Relaxed surfaces of La2Pd5Ge2 (P4/mmm)

Miller indices refer to the conventional cell with roughly a = 4.4 Å, c = 9.0 Å. A slab's termination, or an adsorbate's site, needn't be the most stable one. Unless it was free, the lattice is the bulk crystal's, which may come from another functional.

A (001) slab (4 Ge, 4 La and 10 Pd atoms), relaxed in r2SCAN:
18
Lattice="4.3711 0 0 0 8.7423 0 0 0 24.6579" pbc="T T F"
La 0 0 8.249
Ge 2.186 2.208 9.044
Ge 2.186 6.534 9.044
Pd 2.186 4.371 10.243
Pd 2.186 0 10.35
Pd 0 2.174 10.273
Pd 0 6.568 10.273
La 0 4.371 12.233
Pd 2.186 2.186 12.329
Pd 2.186 6.557 12.329
La 0 0 12.425
Pd 2.186 4.371 14.308
Pd 2.186 0 14.415
Pd 0 2.197 14.385
Pd 0 6.545 14.385
Ge 2.186 2.163 15.613
Ge 2.186 6.579 15.613
La 0 4.371 16.409

A (001) slab with H added as an adsorbate (8 Ge, 1 H, 8 La and 20 Pd atoms), relaxed in r2SCAN with the first 22 atoms held:
37
Lattice="8.7423 0 0 0 8.7423 0 0 0 24.6579" pbc="T T F"
La 0 0 6.999
La 4.371 0 6.999
Ge 2.186 2.208 7.794
Ge 6.557 2.208 7.794
Ge 2.186 6.534 7.794
Ge 6.557 6.534 7.794
Pd 0 2.174 9.023
Pd 4.371 2.174 9.023
Pd 2.186 4.371 8.993
Pd 6.557 4.371 8.993
Pd 0 6.568 9.023
Pd 4.371 6.568 9.023
Pd 2.186 0 9.1
Pd 6.557 0 9.1
La 0 4.371 10.983
La 4.371 4.371 10.983
Pd 2.186 2.186 11.079
Pd 6.557 2.186 11.079
Pd 2.186 6.557 11.079
Pd 6.557 6.557 11.079
La 0 0 11.175
La 4.371 0 11.175
Pd 2.186 4.39 12.991
Pd 4.438 2.187 13.13
Pd 8.675 2.187 13.13
Pd 6.557 4.36 13.1
Pd 4.419 6.552 13.133
Pd 8.695 6.552 13.133
Pd 2.186 8.733 13.106
Pd 6.557 0.001 13.214
Ge 2.186 2.177 14.178
Ge 2.186 6.575 14.236
Ge 6.557 2.205 14.409
Ge 6.557 6.525 14.378
La 0.218 4.364 15.323
La 4.153 4.364 15.323
H 2.186 4.344 16.594

A (001) slab with S added as an adsorbate (8 Ge, 8 La, 20 Pd and 1 S atoms), relaxed in r2SCAN with the first 22 atoms held:
37
Lattice="8.7423 0 0 0 8.7423 0 0 0 24.6579" pbc="T T F"
La 0 0 6.999
La 4.371 0 6.999
Ge 2.186 2.208 7.794
Ge 6.557 2.208 7.794
Ge 2.186 6.534 7.794
Ge 6.557 6.534 7.794
Pd 0 2.174 9.023
Pd 4.371 2.174 9.023
Pd 2.186 4.371 8.993
Pd 6.557 4.371 8.993
Pd 0 6.568 9.023
Pd 4.371 6.568 9.023
Pd 2.186 0 9.1
Pd 6.557 0 9.1
La 0 4.371 10.983
La 4.371 4.371 10.983
Pd 2.186 2.186 11.079
Pd 6.557 2.186 11.079
Pd 2.186 6.557 11.079
Pd 6.557 6.557 11.079
La 0 0 11.175
La 4.371 0 11.175
Pd 6.558 4.576 13.025
Pd 0.168 2.166 13.135
Pd 4.202 2.165 13.135
Pd 2.185 4.269 13.121
Pd 6.556 8.653 13.104
Pd 2.185 0.005 13.216
Pd 4.399 6.562 13.156
Pd 8.714 6.563 13.156
Ge 6.556 2.251 13.783
Ge 2.186 6.487 14.232
Ge 6.556 6.625 14.442
Ge 2.185 2.134 14.548
La 4.563 4.3 15.467
La 8.55 4.301 15.467
S 6.557 3.917 17.187

A (001) slab with S added as an adsorbate (8 Ge, 8 La, 20 Pd and 1 S atoms), relaxed in r2SCAN with the first 22 atoms held:
37
Lattice="8.7423 0 0 0 8.7423 0 0 0 24.6579" pbc="T T F"
La 0 0 6.999
La 4.371 0 6.999
Ge 2.186 2.208 7.794
Ge 6.557 2.208 7.794
Ge 2.186 6.534 7.794
Ge 6.557 6.534 7.794
Pd 0 2.174 9.023
Pd 4.371 2.174 9.023
Pd 2.186 4.371 8.993
Pd 6.557 4.371 8.993
Pd 0 6.568 9.023
Pd 4.371 6.568 9.023
Pd 2.186 0 9.1
Pd 6.557 0 9.1
La 0 4.371 10.983
La 4.371 4.371 10.983
Pd 2.186 2.186 11.079
Pd 6.557 2.186 11.079
Pd 2.186 6.557 11.079
Pd 6.557 6.557 11.079
La 0 0 11.175
La 4.371 0 11.175
Pd 2.186 4.402 13.044
Pd 4.46 2.227 13.139
Pd 8.653 2.227 13.139
Pd 6.557 4.282 13.075
Pd 0.063 6.524 13.122
Pd 4.308 6.524 13.122
Pd 2.186 8.596 13.146
Pd 6.557 0.053 13.164
Ge 2.186 2.108 14.064
Ge 6.557 6.529 14.156
Ge 6.557 2.143 14.492
Ge 2.186 6.534 14.463
La 0.083 4.319 15.325
La 4.288 4.319 15.325
S 2.186 2.836 16.412

A (001) slab (8 Ge, 8 La and 20 Pd atoms), relaxed in r2SCAN with the first 22 atoms held:
36
Lattice="8.7423 0 0 0 8.7423 0 0 0 24.6579" pbc="T T F"
La 0 0 6.999
La 4.371 0 6.999
Ge 2.186 2.208 7.794
Ge 6.557 2.208 7.794
Ge 2.186 6.534 7.794
Ge 6.557 6.534 7.794
Pd 0 2.174 9.023
Pd 4.371 2.174 9.023
Pd 2.186 4.371 8.993
Pd 6.557 4.371 8.993
Pd 0 6.568 9.023
Pd 4.371 6.568 9.023
Pd 2.186 0 9.1
Pd 6.557 0 9.1
La 0 4.371 10.983
La 4.371 4.371 10.983
Pd 2.186 2.186 11.079
Pd 6.557 2.186 11.079
Pd 2.186 6.557 11.079
Pd 6.557 6.557 11.079
La 0 0 11.175
La 4.371 0 11.175
Pd 0.013 2.186 13.134
Pd 4.357 2.186 13.134
Pd 2.185 4.35 13.059
Pd 6.558 4.391 13.058
Pd 4.384 6.555 13.133
Pd 8.729 6.556 13.133
Pd 2.185 0.007 13.169
Pd 6.556 8.734 13.167
Ge 6.556 2.176 14.322
Ge 2.186 6.562 14.322
Ge 2.185 2.166 14.378
Ge 6.556 6.577 14.377
La 0 4.371 15.16
La 4.372 4.37 15.16
